Relaxed structures from a DFT study of the aqueous cleavage of the Si-N bond of Si(NH2)(OH)2-NHSiH3 (a cluster model of silicon nitride) by water (helped by H3PO4); 3 further explicit waters

They can include metastable forms and fragments. Learned potentials proposed many of the starting structures.

The reactants' complex (19 H, 2 N, 10 O, 1 P and 2 Si atoms, singlet), relaxed in B3LYP-D4 in a continuum of water:
34
pbc="F F F"
N 1.274 0.34 1.761
Si 1.186 1.854 0.722
O 0.565 1.335 -0.675
O 0.319 2.896 1.603
N 2.744 2.445 0.445
Si 3.845 2.081 -0.856
O 1.896 -1.833 -0.034
O -1.379 -0.637 1.822
P -1.657 -1.222 0.46
O -1.504 -0.245 -0.691
O -0.719 -2.491 0.199
O -3.099 -1.865 0.483
O -1.991 1.914 2.454
O -2.317 -1.003 -3.153
O -3.974 -2.704 -1.833
H 1.747 -0.435 1.257
H 1.763 0.487 2.651
H -0.243 0.732 -0.7
H -0.579 2.6 1.942
H 3.089 3.126 1.124
H 5.227 2.294 -0.363
H 3.629 2.946 -2.044
H 3.66 0.67 -1.269
H -2.744 2.221 1.927
H 2.51 -2.566 0.133
H -3.742 -3.631 -1.996
H 2.158 -1.473 -0.897
H 0.244 -2.265 0.079
H -1.875 0.957 2.213
H -3.439 -2.219 -0.404
H -1.949 -0.698 -2.283
H -1.571 -1.414 -3.615
H -3.39 -2.174 -2.437
H 0.316 -0.025 1.975

The products' complex (19 H, 2 N, 10 O, 1 P and 2 Si atoms, singlet), relaxed in B3LYP-D4 in a continuum of water:
34
pbc="F F F"
N 3.679 -0.152 1.885
Si 1.796 -0.805 2.132
O 1.818 -1.104 0.507
O 2.506 -1.883 3.202
N -0.493 0.625 -3.132
Si -0.571 2.36 -2.589
O 0.168 -1.397 2.373
O -0.414 -1.013 -0.976
P -1.805 -1.305 -0.439
O -2.805 -1.882 -1.397
O -1.669 -2.293 0.801
O -2.426 0.051 0.133
O -0.82 1.768 1.35
O 1.354 0.729 2.681
O -2.967 -0.557 -3.77
H 4.129 0.148 2.755
H 4.261 -0.902 1.501
H 0.953 -1.141 0.024
H 1.874 -2.51 3.582
H -0.339 -0.028 -2.305
H -0.63 3.183 -3.812
H -1.795 2.468 -1.778
H 0.655 2.604 -1.808
H -0.26 -1.094 3.186
H -1.781 0.657 0.609
H -1.402 0.29 -3.543
H 3.742 0.629 1.225
H -0.937 -1.991 1.438
H -1.329 2.291 1.987
H -0.062 1.399 1.866
H 0.247 0.445 -3.821
H 2.031 1.414 2.767
H -2.978 -1.048 -2.906
H -3.728 0.042 -3.731

An intermediate (19 H, 2 N, 10 O, 1 P and 2 Si atoms, singlet), relaxed in B3LYP-D4 in a continuum of water:
34
pbc="F F F"
N -0.239 -2.247 1.275
Si -0.555 -0.341 1.526
O -1.688 -0.604 2.708
O -1.013 -0.13 -0.059
N -0.941 1.591 1.763
Si -2.539 2.205 1.173
O -0.579 -1.915 -2.049
O 0.577 0.01 -3.547
P 1.242 1.099 -2.573
O 2.162 0.397 -1.592
O 0.011 1.724 -1.75
O 1.815 2.178 -3.426
O 1.811 -2.168 -0.868
O 1.014 -0.165 1.981
O 2.513 1.676 0.761
H 0.525 -2.384 0.592
H -1.048 -2.78 0.937
H -1.925 -1.512 2.945
H -0.98 -0.873 -0.71
H -0.188 2.125 1.31
H -3.539 1.131 1.298
H -2.351 2.625 -0.227
H -2.904 3.36 2.023
H -1.102 -2.664 -2.373
H 0.278 -2.278 -1.709
H 0.111 -0.73 -3.073
H 0.068 -2.696 2.144
H -0.377 1.088 -1.093
H -0.83 1.791 2.764
H 2.559 -2.705 -1.169
H 1.545 0.595 1.622
H 2.012 -1.23 -1.139
H 2.419 1.263 -0.139
H 2.132 2.563 0.674

An intermediate (19 H, 2 N, 10 O, 1 P and 2 Si atoms, singlet), relaxed in B3LYP-D4 in a continuum of water:
34
pbc="F F F"
N -0.188 -1.766 1.826
Si 0.804 -1.161 0.287
O 2.238 -1.743 0.881
O -0.233 -2.05 -0.645
N 1.853 -0.581 -1.268
Si 3.337 0.399 -0.928
O -2.889 -0.648 1.834
O -0.675 2.441 1.606
P -0.595 1.593 0.374
O 0.099 2.469 -0.763
O -1.879 0.987 -0.141
O 0.446 0.418 0.654
O -2.213 -0.044 -2.592
O -1.919 1.217 3.707
O 0.2 1.058 -3.016
H -0.198 -2.787 1.92
H -1.181 -1.458 1.794
H 2.266 -2.156 1.756
H -0.148 -2.023 -1.609
H 1.252 -0.054 -1.931
H 3.152 1.15 0.325
H 3.505 1.326 -2.069
H 4.474 -0.537 -0.847
H -2.674 -0.056 2.589
H -2.651 -0.094 1.054
H 0.191 -1.393 2.703
H -0.696 0.628 -3.042
H -2.125 0.284 -1.656
H -2.165 -1.01 -2.526
H 2.14 -1.42 -1.788
H -2.559 1.837 4.086
H -1.47 1.721 2.979
H 0.365 1.433 -3.894
H 0.141 2.022 -1.658

An intermediate (19 H, 2 N, 10 O, 1 P and 2 Si atoms, singlet), relaxed in B3LYP-D4 in a continuum of water:
34
pbc="F F F"
N 1.211 3.102 -0.348
Si 0.084 1.509 -0.466
O -1.184 2.452 0.044
O 1.043 0.822 0.705
N 0.475 1.304 -2.131
Si -0.281 0.302 -3.326
O -1.047 0.006 -0.596
O 0.41 -1.443 2.04
P 0.539 -2.57 1.042
O 0.037 -3.957 1.66
O -0.228 -2.375 -0.24
O 2.075 -2.865 0.755
O 3.262 -0.643 -0.048
O -3.111 0.523 0.899
O -1.97 -0.61 3.04
H 2.194 2.917 -0.574
H 1.199 3.481 0.604
H -2.007 2.007 0.319
H 0.72 0.037 1.216
H 1.189 1.92 -2.518
H -1.741 0.542 -3.451
H 0.357 0.653 -4.623
H -0.078 -1.15 -3.097
H -1.917 0.076 -0.098
H -0.696 -0.954 -0.473
H 0.899 3.857 -0.968
H 0.435 -4.183 2.518
H 2.577 -2.052 0.431
H 2.534 -0.006 0.151
H 3.356 -0.624 -1.013
H -3.996 0.185 0.694
H -2.813 0.076 1.739
H -1.115 -0.961 2.678
H -2.412 -1.376 3.436

An intermediate (19 H, 2 N, 10 O, 1 P and 2 Si atoms, singlet), relaxed in B3LYP-D4 in a continuum of water:
34
pbc="F F F"
N -0.802 -0.092 -2.575
Si 0.664 -0.502 -1.31
O 1.934 -0.896 -0.165
O 1.494 -1.024 -2.669
N -0.442 -1.538 -0.406
Si 0.106 -2.884 0.577
O -3.464 0.39 -1.308
O -1.107 2.266 0.585
P -1.658 1.409 1.785
O -2.04 -0.01 1.192
O -0.503 1.198 2.825
O -2.831 2.047 2.415
O 2.691 2.297 0.45
O 1.828 0.327 2.181
O 0.651 1.151 -0.967
H -1.041 -0.899 -3.158
H -0.518 0.652 -3.218
H 2.847 -0.725 -0.435
H 2.356 -1.43 -2.504
H -1.304 -1.777 -0.9
H 1.126 -3.731 -0.087
H 0.619 -2.433 1.889
H -1.099 -3.722 0.815
H -3.148 0.244 -0.396
H -3.776 1.307 -1.313
H 1.44 1.511 -0.487
H -1.342 -0.529 0.663
H 0.397 0.824 2.52
H 2.419 3.197 0.686
H 2.241 -0.196 2.885
H 2.533 1.76 1.256
H 1.86 -0.23 1.349
H -0.45 1.818 -0.046
H -1.683 0.216 -2.128
